Relaxed surfaces of Ca3BaTi2O9 (Pmc21)

Miller indices refer to the conventional cell with roughly a = 13.3 Å, b = 5.4 Å, c = 5.4 Å. A slab's termination, or an adsorbate's site, needn't be the most stable one. Unless it was free, the lattice is the bulk crystal's, which may come from another functional.

A (100) slab (2 Ba, 6 Ca, 18 O and 4 Ti atoms), relaxed in r2SCAN with the first 14 atoms held:
30
Lattice="5.4105 0 0 0 5.4485 0 0 0 26.9359" pbc="T T F"
O 1.675 0.082 11.375
O 3.736 2.806 11.375
Ca 1.434 2.466 11.604
Ca 3.977 5.191 11.604
O 5.177 1.103 13.042
O 0.233 3.827 13.042
Ti 4.063 2.646 13.262
Ti 1.347 5.37 13.262
O 2.481 1.571 13.554
O 2.93 4.295 13.554
Ca 4.044 0.166 15.205
O 4.433 2.607 15.205
Ca 1.367 2.89 15.205
O 0.978 5.331 15.205
O 1.309 2.658 7.907
O 4.102 5.382 7.907
Ba 4.022 2.666 8.698
Ba 1.388 5.39 8.698
O 1.26 2.677 9.384
O 4.15 5.401 9.384
O 2.46 1.596 16.854
O 2.95 4.32 16.854
Ti 4.063 2.631 17.155
Ti 1.347 5.355 17.155
O 5.154 1.077 17.392
O 0.256 3.802 17.392
Ca 1.462 2.423 18.802
Ca 3.949 5.147 18.802
O 1.708 0.107 19.011
O 3.703 2.831 19.011

A (012) slab (10 Ba, 30 Ca, 90 O and 20 Ti atoms), relaxed in r2SCAN with the first 54 atoms held:
150
Lattice="12.1153 0 0 0 13.1537 0 0 0 27.8879" pbc="T T F"
O 8.796 2.163 11.889
O 8.796 10.991 11.889
Ca 10.898 3.601 12.358
Ca 10.898 9.552 12.358
Ba 4.91 6.577 12.537
Ti 4.844 1.943 12.557
O 5.208 3.831 12.553
O 10.811 5.848 12.63
O 10.811 7.305 12.63
O 5.208 9.323 12.553
Ti 4.844 11.211 12.557
O 4.496 0 12.688
Ca 11.029 0 12.766
O 0.941 1.652 13.319
O 0.941 11.502 13.319
O 6.598 1.652 13.521
O 6.598 11.502 13.521
O 8.807 0 13.568
Ca 2.279 3.601 13.647
Ca 2.279 9.552 13.647
O 2.549 5.848 13.739
O 2.549 7.305 13.739
Ti 8.495 1.943 13.769
Ba 8.439 6.577 13.81
Ti 8.495 11.211 13.769
Ca 2.529 0 13.996
O 10.437 2.163 14.113
O 8.274 3.831 14.059
O 8.274 9.323 14.059
O 10.437 10.991 14.113
O 3.963 2.163 14.323
O 3.963 10.991 14.323
Ca 6.065 3.601 14.791
Ca 6.065 9.552 14.791
Ti 0.011 1.943 14.99
O 0.375 3.831 14.986
Ba 0.077 6.577 14.97
O 0.375 9.323 14.986
Ti 0.011 11.211 14.99
O 11.779 0 15.121
O 5.978 5.848 15.063
O 5.978 7.305 15.063
Ca 6.196 0 15.2
O 8.224 1.652 15.752
O 8.224 11.502 15.752
O 3.974 0 16.001
O 1.765 1.652 15.954
O 1.765 11.502 15.954
Ca 9.562 3.601 16.08
Ca 9.562 9.552 16.08
Ti 3.662 1.943 16.202
O 9.832 5.848 16.173
O 9.832 7.305 16.173
Ti 3.662 11.211 16.202
Ca 8.696 0 8.136
O 6.473 0 8.383
O 10.618 1.706 8.467
O 10.618 11.448 8.467
O 4.219 1.615 8.741
O 4.219 11.539 8.741
Ca 11.852 3.626 8.924
Ca 11.852 9.528 8.924
Ti 5.943 1.817 9.021
O 12.087 5.849 8.954
Ba 5.821 6.577 9.01
O 12.087 7.305 8.954
Ti 5.943 11.337 9.021
O 7.982 2.065 9.209
O 5.811 3.747 9.152
O 5.811 9.406 9.152
O 7.982 11.089 9.209
Ca 11.909 0 9.367
O 1.484 2.384 9.461
O 1.484 10.769 9.461
Ca 3.556 3.488 9.79
Ca 3.556 9.666 9.79
Ti 9.626 2.026 10.017
Ti 9.626 11.128 10.017
Ba 9.837 6.577 10.139
O 10.003 3.893 10.198
O 3.664 5.838 10.19
O 3.664 7.316 10.19
O 10.003 9.261 10.198
Ca 3.655 0 10.307
O 9.465 0 10.275
O 5.837 1.569 10.891
O 5.837 11.585 10.891
O 1.489 0 11.028
O 11.452 1.702 11.094
Ca 7.135 3.593 11.116
Ca 7.135 9.561 11.116
O 11.452 11.452 11.094
Ti 1.206 2.004 11.223
O 7.322 5.849 11.174
Ba 1.244 6.577 11.203
O 7.322 7.305 11.174
Ti 1.206 11.15 11.223
Ca 7.503 0 11.576
O 3.193 2.167 11.653
O 0.995 3.868 11.699
O 0.995 9.285 11.699
O 3.193 10.986 11.653
Ba 3.589 6.577 16.193
Ca 9.646 0 16.441
O 5.576 2.201 16.57
O 3.37 3.796 16.603
O 3.37 9.358 16.603
O 5.576 10.952 16.57
O 11.308 2.209 16.835
O 11.308 10.945 16.835
Ca 1.193 3.598 17.232
Ca 1.193 9.556 17.232
Ca 1.065 0 17.408
O 7.646 3.864 17.396
O 7.646 9.289 17.396
O 6.946 0 17.479
Ti 7.257 1.941 17.491
Ba 7.259 6.577 17.462
Ti 7.257 11.213 17.491
O 1.203 5.842 17.831
O 1.203 7.312 17.831
O 3.531 1.542 18.253
O 9.099 1.74 18.347
O 9.099 11.414 18.347
O 3.531 11.611 18.253
Ca 4.786 3.548 18.506
Ca 4.786 9.605 18.506
O 11.157 0 18.63
Ti 10.914 1.944 18.603
O 4.801 5.846 18.564
O 4.801 7.308 18.564
Ti 10.914 11.21 18.603
Ba 10.762 6.577 18.787
Ca 5.248 0 18.938
O 0.892 1.936 18.968
O 0.892 11.218 18.968
O 6.472 2.164 19.191
O 10.714 3.66 19.237
O 10.714 9.494 19.237
O 6.472 10.99 19.191
Ca 8.429 3.647 19.516
Ca 8.429 9.507 19.516
Ti 2.52 1.774 19.738
O 8.459 5.852 19.737
O 8.459 7.302 19.737
Ti 2.52 11.38 19.738
Ba 2.781 6.577 19.897
O 3.106 3.422 20.148
O 3.106 9.732 20.148
O 2.871 0 20.454

A (001) slab (4 Ba, 12 Ca, 36 O and 8 Ti atoms), relaxed in r2SCAN with the first 26 atoms held:
60
Lattice="5.4105 0 0 0 13.1537 0 0 0 26.2287" pbc="T T F"
Ca 3.977 3.601 11.519
Ca 3.977 9.552 11.519
O 0.978 0 11.66
Ti 1.347 1.943 11.699
O 4.177 5.848 11.723
Ba 1.416 6.577 11.711
O 4.177 7.305 11.723
Ti 1.347 11.211 11.699
Ca 4.044 0 11.943
O 1.675 3.831 11.859
O 1.675 9.323 11.859
O 5.177 2.163 12.88
O 5.177 10.991 12.88
O 2.481 1.652 13.349
O 2.481 11.502 13.349
Ca 1.434 3.601 14.244
Ca 1.434 9.552 14.244
O 4.433 0 14.384
Ti 4.063 1.943 14.423
O 1.234 5.848 14.447
Ba 3.995 6.577 14.435
O 1.234 7.305 14.447
Ti 4.063 11.211 14.423
O 3.736 3.831 14.583
O 3.736 9.323 14.583
Ca 1.367 0 14.668
O 2.402 1.801 8.033
O 2.402 11.353 8.033
O 4.496 0 8.704
Ti 3.879 1.838 9.005
Ca 1.508 3.644 9.021
O 1.327 5.852 9.039
Ba 4.072 6.577 9.009
O 1.327 7.302 9.039
Ca 1.508 9.51 9.021
Ti 3.879 11.315 9.005
O 3.911 3.786 9.113
O 3.911 9.368 9.113
Ca 1.299 0 9.198
O 0.322 2.086 10.077
O 0.322 11.067 10.077
O 3.003 1.623 10.619
O 3.003 11.531 10.619
O 0.304 2.072 15.516
O 0.304 11.082 15.516
O 2.983 1.692 15.991
O 2.983 11.461 15.991
Ca 3.891 3.604 16.955
O 4.156 5.848 17.034
O 4.156 7.306 17.034
Ca 3.891 9.55 16.955
Ti 1.107 1.96 17.189
Ti 1.107 11.194 17.189
Ca 3.918 0 17.265
Ba 1.395 6.577 17.278
O 1.471 0 17.386
O 1.668 3.724 17.36
O 1.668 9.429 17.36
O 4.99 1.946 18.086
O 4.99 11.207 18.086
